Relaxed structures: Pnma PrScO3(100) on I-42d CuGaSe2(110)

2 cells of PrScO3(100) on 2 of CuGaSe2(110), with [010] along [1-10]; the film is strained by −1.6% and −1.6% in the plane and +1.2% along its normal. The learned potential PET-MAD placed the film on the substrate, for up to three pairs of terminations. DFT then relaxed up to 6 Å on each side of the interface, with the rest of the substrate held and the rest of the film rigid, and the same atoms of each slab alone.

The interface (24 Cu, 24 Ga, 84 O, 28 Pr, 28 Sc and 48 Se atoms), relaxed in r2SCAN+rVV10:
236
Lattice="4.6083 6.4309 0 -8.9742 6.4309 0 0 0 57.6" pbc="T T F"
Se -3.401 2.473 7.113
Se -5.584 8.904 7.113
Se -7.938 5.701 7.455
Se -1.146 5.7 7.455
Ga -5.898 6.819 8.034
Ga 0.893 6.819 8.034
Cu -1.494 3.41 8.059
Cu -3.676 9.841 8.059
Cu -6.474 9.459 9.255
Cu 0.317 9.459 9.255
Se 0.098 2.423 9.468
Se -4.485 5.522 9.463
Se 2.306 5.522 9.463
Ga -2.25 6.434 9.453
Ga 4.541 6.435 9.453
Se -2.085 8.853 9.468
Ga -1.067 3.226 11.423
Se -7.863 5.647 11.443
Se -1.071 5.647 11.443
Cu -5.586 6.423 11.408
Cu 1.205 6.423 11.408
Se -5.537 8.832 11.399
Se 1.254 8.832 11.399
Ga -3.25 9.657 11.423
Cu 0 0 13.402
Se 0.021 2.399 13.417
Ga -4.487 3.215 13.402
Ga 2.304 3.215 13.402
Se -4.448 5.639 13.386
Se 2.343 5.639 13.386
Cu -2.183 6.431 13.402
Se -2.161 8.83 13.417
Se -3.356 2.424 15.395
Cu -1.091 3.215 15.38
Se -1.07 5.615 15.364
Ga -5.579 6.431 15.38
Ga 1.213 6.431 15.38
Se -5.539 8.855 15.395
Cu -3.274 9.646 15.38
Se -3.253 12.045 15.364
Se 0.039 2.424 17.342
Se -2.144 8.855 17.342
Ga 0 0 17.358
Cu -4.487 3.215 17.358
Cu 2.304 3.215 17.358
Se -4.466 5.615 17.373
Se 2.326 5.615 17.373
Ga -2.183 6.431 17.358
Ga -1.091 3.215 19.335
Cu -5.579 6.431 19.335
Cu 1.213 6.431 19.335
Se -5.557 8.83 19.32
Se 1.234 8.83 19.32
Ga -3.274 9.646 19.335
Se -7.843 5.639 19.351
Se -1.052 5.639 19.351
Cu 0 0 21.313
Se 0.021 2.399 21.329
Ga -4.487 3.215 21.313
Ga 2.304 3.215 21.313
Se -4.448 5.639 21.298
Se 2.343 5.639 21.298
Cu -2.183 6.431 21.313
Se -2.161 8.83 21.329
Se -3.356 2.424 23.306
Cu -1.091 3.215 23.291
Se -1.07 5.615 23.276
Ga -5.579 6.431 23.291
Ga 1.213 6.431 23.291
Se -5.539 8.855 23.306
Cu -3.274 9.646 23.291
Se -3.253 12.045 23.276
Se 0.071 2.418 25.208
Se -2.141 8.856 25.246
Cu 2.314 3.258 25.262
Se -4.457 5.599 25.269
Se 2.305 5.644 25.316
Ga -2.179 6.431 25.277
Ga 4.6 6.42 25.275
Cu 0.12 9.638 25.271
Ga -1.081 3.219 27.164
Cu -5.572 6.403 27.213
Se -5.531 8.802 27.187
Se 1.248 8.807 27.224
Ga -3.246 9.644 27.247
Se -7.843 5.638 27.269
Se -1.061 5.645 27.279
Cu 1.228 6.392 27.361
Ga -4.29 3.467 29.143
Ga -6.706 9.552 29.13
Se -0.073 2.429 29.175
Cu -2.268 6.357 29.236
Se -2.063 8.865 29.236
Cu -4.365 12.842 29.234
Se 2.303 5.566 29.337
Se -4.616 5.804 29.29
O -3.59 2.848 30.783
O -5.996 8.956 30.77
O -1.438 5.664 30.972
O -7.987 5.991 30.964
Pr 0.529 6.899 31.507
Pr -3.874 10.153 31.501
Sc -0.505 0.433 32.045
Sc -2.763 6.789 32.045
O 0.197 2.329 32.106
Sc 1.734 3.619 32.096
Sc -5.014 3.705 32.104
Pr -1.675 3.662 32.188
Pr -6.194 6.898 32.197
O -1.246 8.229 32.202
O 3.322 4.939 32.296
O -4.301 5.543 32.325
O 0.577 5.021 33.03
O 2.351 7.538 32.982
O -3.947 8.254 32.989
O -2.123 10.754 33.036
O -6.599 9.175 33.749
O -4.019 3.288 33.76
O -2.083 6.031 33.787
O -8.502 6.553 33.778
O -1.253 3.361 34.594
Pr 2.836 5.309 34.587
O -5.754 6.587 34.632
Pr -1.661 8.502 34.562
Sc -2.813 2.038 34.846
Sc -4.993 8.484 34.844
Sc -7.309 5.262 34.86
Sc -0.513 5.269 34.861
O 0.207 7.186 35.105
O -4.297 10.407 35.111
Pr 0.626 2.012 35.204
Pr -3.871 5.24 35.164
O 1.063 4.62 36.041
O 2.919 7.198 36.033
O -3.426 7.835 36.031
O -1.582 10.396 36.032
O -3.458 3.025 36.616
O -1.654 5.572 36.611
O -7.945 6.24 36.616
O -6.141 8.787 36.611
Pr 0.698 6.832 37.459
Pr -3.789 10.048 37.459
O 0.142 2.351 37.581
O -4.345 5.566 37.581
Sc -0.572 0.438 37.797
Sc -5.059 3.654 37.797
Sc 1.731 3.654 37.796
Sc -2.756 6.87 37.796
O 3.317 4.958 38.012
O -1.17 8.174 38.012
Pr -1.722 3.695 38.129
Pr -6.209 6.91 38.129
O 0.623 4.957 38.969
O 2.435 7.504 38.969
O -3.865 8.172 38.969
O -2.052 10.719 38.969
O -3.924 3.348 39.557
O -2.114 5.891 39.556
O -8.411 6.563 39.557
O -6.601 9.107 39.556
Pr 2.823 5.304 40.4
Pr -1.664 8.519 40.4
O -1.229 3.352 40.514
O -5.716 6.567 40.514
Sc -2.816 2.047 40.731
Sc -7.303 5.263 40.731
Sc -0.512 5.264 40.729
Sc -4.999 8.48 40.729
O 0.203 7.176 40.947
O -4.284 10.391 40.947
Pr 0.638 2.008 41.068
Pr -3.849 5.223 41.068
O 1.089 4.635 41.911
O 2.897 7.176 41.914
O -3.398 7.851 41.911
O -1.59 10.392 41.914
O -3.458 3.025 42.491
O -1.654 5.572 42.486
O -7.945 6.24 42.491
O -6.141 8.787 42.486
Pr 0.698 6.832 43.334
Pr -3.789 10.048 43.334
O 0.142 2.351 43.456
O -4.345 5.566 43.456
Sc -0.572 0.438 43.672
Sc -5.059 3.654 43.672
Sc 1.731 3.654 43.671
Sc -2.756 6.87 43.671
O 3.317 4.958 43.887
O -1.17 8.174 43.887
Pr -1.722 3.695 44.004
Pr -6.209 6.91 44.004
O 0.623 4.957 44.844
O 2.435 7.504 44.844
O -3.865 8.172 44.844
O -2.052 10.719 44.844
O -3.924 3.348 45.432
O -2.114 5.891 45.431
O -8.411 6.563 45.432
O -6.601 9.107 45.431
Pr 2.826 5.301 46.27
Pr -1.661 8.517 46.27
O -1.226 3.338 46.458
O -5.713 6.554 46.458
Sc -2.839 2.047 46.63
Sc -7.326 5.263 46.63
Sc -0.524 5.28 46.628
Sc -5.011 8.495 46.628
O 0.194 7.186 46.838
O -4.293 10.402 46.838
Pr 0.668 1.98 46.965
Pr -3.819 5.195 46.965
O 1.082 4.585 47.762
O 2.943 7.179 47.763
O -3.405 7.801 47.762
O -1.544 10.395 47.763
O -3.52 3.027 48.366
O -1.674 5.608 48.361
O -8.007 6.242 48.366
O -6.161 8.823 48.361
Pr 0.625 6.879 49.35
Pr -3.862 10.094 49.35
O 0.299 2.245 49.505
Sc 1.663 3.813 49.5
O -4.188 5.46 49.505
Sc 3.863 6.879 49.501
Sc -2.824 7.029 49.5
Sc -0.624 10.094 49.501
Pr -1.614 3.616 49.821
Pr -6.101 6.832 49.821
O 3.289 4.968 49.872
O -1.198 8.183 49.872
O 0.237 4.863 50.463
O 2.406 7.889 50.462
O -4.25 8.079 50.463
O -2.081 11.105 50.462

The strained slab of Pnma PrScO3(100) alone (84 O, 28 Pr and 28 Sc atoms), relaxed in r2SCAN+rVV10:
140
Lattice="4.6083 6.4309 0 -8.9742 6.4309 0 0 0 33.6" pbc="T T F"
O -3.433 2.655 7.101
O -1.288 5.649 7.1
O -7.921 5.87 7.101
O -5.775 8.864 7.1
O 0.143 2.357 7.678
O -4.344 5.573 7.679
Pr 0.566 6.921 7.764
Pr -3.921 10.137 7.765
Sc -0.398 0.44 8.036
Sc 1.784 3.487 8.035
Sc -4.885 3.656 8.036
Sc -2.703 6.702 8.035
O 3.156 5.065 8.061
O -1.331 8.28 8.061
Pr -1.663 3.652 8.254
Pr -6.15 6.867 8.254
O 0.656 4.93 9.188
O 2.482 7.475 9.188
O -3.831 8.145 9.188
O -2.005 10.691 9.188
O -3.963 3.359 9.785
O -2.126 5.924 9.784
O -8.45 6.574 9.785
O -6.613 9.14 9.783
Pr 2.772 5.338 10.55
Pr -1.714 8.553 10.55
O -1.21 3.328 10.698
O -5.697 6.543 10.698
Sc -2.801 2.042 10.912
Sc -0.506 5.249 10.912
Sc -7.288 5.257 10.912
Sc -4.993 8.465 10.912
O 0.178 7.201 11.069
O -4.31 10.416 11.069
Pr 0.641 2 11.294
Pr -3.846 5.215 11.294
O 1.071 4.649 12.119
O 2.885 7.168 12.116
O -3.416 7.865 12.119
O -1.602 10.384 12.116
O -3.462 3.024 12.68
O -1.658 5.571 12.675
O -7.949 6.24 12.68
O -6.145 8.787 12.675
Pr 0.695 6.832 13.523
Pr -3.793 10.047 13.523
O 0.139 2.351 13.645
O -4.348 5.566 13.645
Sc -0.575 0.438 13.861
Sc -5.062 3.654 13.861
Sc 1.727 3.654 13.86
Sc -2.76 6.87 13.86
O 3.313 4.958 14.076
O -1.174 8.174 14.076
Pr -1.726 3.695 14.193
Pr -6.213 6.91 14.193
O 0.619 4.957 15.033
O 2.431 7.504 15.033
O -3.868 8.172 15.033
O -2.056 10.719 15.033
O -3.928 3.348 15.621
O -2.117 5.891 15.62
O -8.415 6.563 15.621
O -6.605 9.107 15.62
Pr 2.82 5.304 16.464
Pr -1.667 8.519 16.464
O -1.233 3.351 16.578
O -5.72 6.567 16.578
Sc -2.82 2.047 16.795
Sc -7.307 5.263 16.795
Sc -0.516 5.264 16.793
Sc -5.003 8.479 16.793
O 0.2 7.175 17.011
O -4.287 10.391 17.011
Pr 0.635 2.008 17.132
Pr -3.852 5.223 17.132
O 1.086 4.635 17.975
O 2.894 7.176 17.977
O -3.401 7.85 17.975
O -1.593 10.392 17.977
O -1.658 5.571 18.55
O -6.145 8.787 18.55
O -3.462 3.024 18.555
O -7.949 6.24 18.555
Pr 0.695 6.832 19.398
Pr -3.793 10.047 19.398
O 0.139 2.351 19.52
O -4.348 5.566 19.52
Sc -0.575 0.438 19.736
Sc -5.062 3.654 19.736
Sc 1.727 3.654 19.735
Sc -2.76 6.87 19.735
O 3.313 4.958 19.951
O -1.174 8.174 19.951
Pr -1.726 3.695 20.068
Pr -6.213 6.91 20.068
O 0.619 4.957 20.908
O 2.431 7.504 20.908
O -3.868 8.172 20.908
O -2.056 10.719 20.908
O -3.928 3.348 21.496
O -2.117 5.891 21.495
O -8.415 6.563 21.496
O -6.605 9.107 21.495
Pr 2.822 5.301 22.334
Pr -1.665 8.516 22.334
O -1.229 3.338 22.522
O -5.716 6.553 22.522
Sc -2.843 2.047 22.694
Sc -7.33 5.263 22.694
Sc -0.528 5.28 22.692
Sc -5.015 8.495 22.692
O 0.19 7.186 22.902
O -4.297 10.401 22.902
Pr 0.665 1.98 23.029
Pr -3.822 5.195 23.029
O 1.078 4.585 23.826
O 2.939 7.179 23.827
O -3.409 7.801 23.826
O -1.548 10.394 23.827
O -3.523 3.027 24.43
O -1.677 5.608 24.425
O -8.011 6.242 24.43
O -6.164 8.823 24.425
Pr 0.621 6.879 25.415
Pr -3.866 10.094 25.415
O 0.296 2.244 25.569
Sc 1.659 3.813 25.564
O -4.191 5.46 25.569
Sc 3.859 6.878 25.565
Sc -2.828 7.029 25.564
Sc -0.628 10.094 25.565
Pr -1.618 3.616 25.884
O 3.285 4.968 25.936
Pr -6.105 6.831 25.884
O -1.202 8.183 25.936
O 0.233 4.863 26.527
O 2.403 7.889 26.526
O -4.254 8.079 26.527
O -2.084 11.104 26.526
